Relaxed point defects in PtGe2 (Pa-3)

Each is one defect in a periodic cell, named by the atoms that it adds and removes. Nearby atoms may have rearranged, and its site needn't be the most stable one. Unless it was free, the lattice is the bulk crystal's, which may come from another functional.

P in place of one Pt atom (Ge32PPt15), relaxed in r2SCAN:
48
Lattice="6.0666 -6.0666 -6.0666 6.0666 6.0666 -6.0666 6.0666 6.0666 6.0666" pbc="T T T"
Pt 9.126 0.015 -9.125
Pt 12.138 3.025 -9.091
Ge 9.822 -2.287 -8.366
Ge 9.837 3.753 -8.355
Ge 11.371 0.766 -8.328
Ge 6.835 -2.262 -6.832
Ge 8.371 0.744 -6.814
Ge 12.866 3.751 -6.784
Pt 9.094 -3.024 -6.066
Pt 6.072 0.003 -6.065
Pt 9.078 3.057 -6.053
Ge 15.801 5.325 -5.373
Ge 5.38 -3.661 -5.321
Ge 9.82 -0.717 -5.338
Ge 5.309 2.267 -5.298
Ge 11.389 2.303 -5.324
Ge 9.875 5.303 -5.302
Ge 12.88 5.32 -3.765
Ge 6.791 -0.724 -3.747
Ge 8.362 2.305 -3.748
Ge 6.815 5.378 -3.662
Pt 6.06 3.063 -3.052
Pt 3.018 -0.008 -3.004
Pt 9.098 0.004 -3.021
Pt 12.15 3.009 -3.011
Pt 9.112 6.069 -3.043
Ge 11.395 0.694 -2.4
Ge 5.331 0.752 -2.298
Ge 9.848 3.768 -2.315
Ge 11.419 6.796 -2.317
Ge 8.337 0.77 -0.761
Ge 2.406 0.746 -0.689
Ge 6.821 3.77 -0.739
Ge 8.39 6.788 -0.726
Ge 12.83 9.734 -0.742
P 0.006 0.003 0.002
Pt 6.073 0.003 0.002
Pt 9.132 3.016 -0.01
Pt 6.072 6.069 0.002
Pt 9.116 9.095 0.002
Ge 5.345 2.321 0.721
Ge 9.839 5.329 0.752
Ge 2.312 2.31 2.309
Ge 8.373 2.32 2.292
Ge 6.839 5.307 2.267
Ge 8.389 8.36 2.303
Pt 6.072 3.047 3.028
Ge 3.765 3.763 3.761

P in place of one Ge atom (Ge31PPt16), relaxed in r2SCAN:
48
Lattice="6.0666 -6.0666 -6.0666 6.0666 6.0666 -6.0666 6.0666 6.0666 6.0666" pbc="T T T"
Pt 9.11 -0.023 -9.08
Pt 12.255 2.991 -9.132
Ge 11.414 0.711 -8.376
Ge 8.376 0.738 -6.79
Ge 6.825 3.756 -6.822
Ge 12.888 3.762 -6.803
Pt 12.128 0.002 -6.067
Pt 9.12 3.043 -6.09
Pt 12.133 6.061 -6.064
Pt 9.058 -3.066 -5.945
Ge 9.824 5.347 -5.356
Ge 9.828 -0.737 -5.312
Ge 5.345 2.307 -5.336
Ge 11.409 2.309 -5.328
Ge 15.889 5.311 -5.308
Ge 6.786 -0.72 -3.762
Ge 8.377 2.319 -3.761
Ge 6.794 5.312 -3.796
Ge 12.872 5.343 -3.758
Ge 14.452 8.372 -3.756
Ge 14.439 2.311 -3.747
Pt 9.068 6.188 -3.076
Pt 3.034 -0.016 -3.032
Pt 9.088 0.003 -3.023
Pt 6.051 3.035 -3.032
Pt 12.11 3.054 -3.024
Ge 3.868 -2.327 -2.348
Ge 5.331 0.733 -2.297
Ge 11.377 0.758 -2.311
Ge 9.786 3.868 -2.327
Ge 11.397 6.821 -2.305
Ge 3.74 3.719 -2.198
Ge 2.27 0.727 -0.754
Ge 8.373 0.731 -0.722
Ge 6.799 3.769 -0.735
Ge 12.844 3.758 -0.719
Ge 8.371 6.786 -0.72
Pt 9.101 3.034 -0.016
Pt 12.135 6.066 -0.006
Pt 9.11 9.088 0.003
Ge 5.347 2.305 0.72
Ge 11.379 2.27 0.727
Ge 9.836 5.331 0.733
P 2.318 2.318 2.318
Ge 6.798 5.345 2.307
Pt 6.069 3.043 3.021
Ge 3.696 3.696 3.696
Pt 6.044 6.044 6.044
